Orthorhombic Cs2Ag2ZrSe4 from first principles

Cs2Ag2ZrSe4 was derived from Cs2Li2ZrSe4 (C222; itself a constructed crystal) by replacing Li by Ag.

Method
VASP relaxed the cell in HSE06, with PBE PAW potentials (Se, Zr_sv, Ag, Cs_sv), a 520 eV cutoff, Gaussian smearing of 0.02 eV, 25% exact exchange screened at 0.2 1/Å, and energies, forces and stresses corrected to twice the k-points along each axis by r2SCAN's change. A copy was also relaxed with r2SCAN (VASP) and the machine-learned potential SevenNet-0+D3(BJ).

Computing times, on virtual CPUs of a shared Intel Xeon server
Method | k-points | One run
HSE06 (VASP) | 3×3×3 | 9.4 min on 16 CPUs
r2SCAN (VASP) | 5×5×4 | 4.1 min on 4 CPUs
TPSS (VASP) | 5×5×4 | 4.8 min on 2 CPUs
DD-RSH-CAM (VASP) | 3×3×2 | 6.4 min on 16 CPUs
SevenNet-0+D3(BJ) | n/a | under 1 s on 1 CPU
One run is the wall time to compute the 9-atom cell from scratch, at fixed geometry with those k-points, plus any analysis of its bands, orbitals and charges, which differs between methods. One run of DD-RSH-CAM (VASP) leaves out the run for its permittivity. Semilocal runs correct the energies, forces and stresses of HSE06 (VASP) for a coarse k-mesh, and a single run's time leaves them out.

The HSE06 k-mesh is coarse, which can put its gap about 0.05 eV off.

Structure
The crystal is orthorhombic (C222). Its primitive cell in extended XYZ format, in Å:
9
Lattice="3.1896 -7.3028 0 3.1896 7.3028 0 0 0 6.3583" pbc="T T T"
Ag 0 0 0
Ag 3.19 0 3.179
Se 4.646 -1.495 4.911
Se 1.734 1.495 4.911
Se 4.646 1.495 1.448
Se 1.734 -1.495 1.448
Zr 3.19 0 0
Cs 1.595 3.651 1.685
Cs 1.595 -3.651 4.674

Properties
Band gap (eV): HSE06 gives 2.71, r2SCAN gives 2.28
Formation energy (eV/atom): HSE06 gives −1.158, r2SCAN gives −1.182, SevenNet-0+D3(BJ) gives −0.973
Volume per atom (Å³): HSE06 gives 32.91, r2SCAN gives 32.34, SevenNet-0+D3(BJ) gives 31.18
Bulk modulus (GPa): SevenNet-0+D3(BJ) gives 23
Harmonic-mean hole mass (m_e): r2SCAN gives 0.81

In HSE06 the gap is indirect. GAM in the program VASP disagrees on the volume per atom, giving 35.63 Å³. The hybrid DD-RSH-CAM in the program VASP disagrees on the band gap, giving 3.45 eV.

Stability
At 0 K, PBEsol in the program VASP finds no imaginary vibration at the zone centre.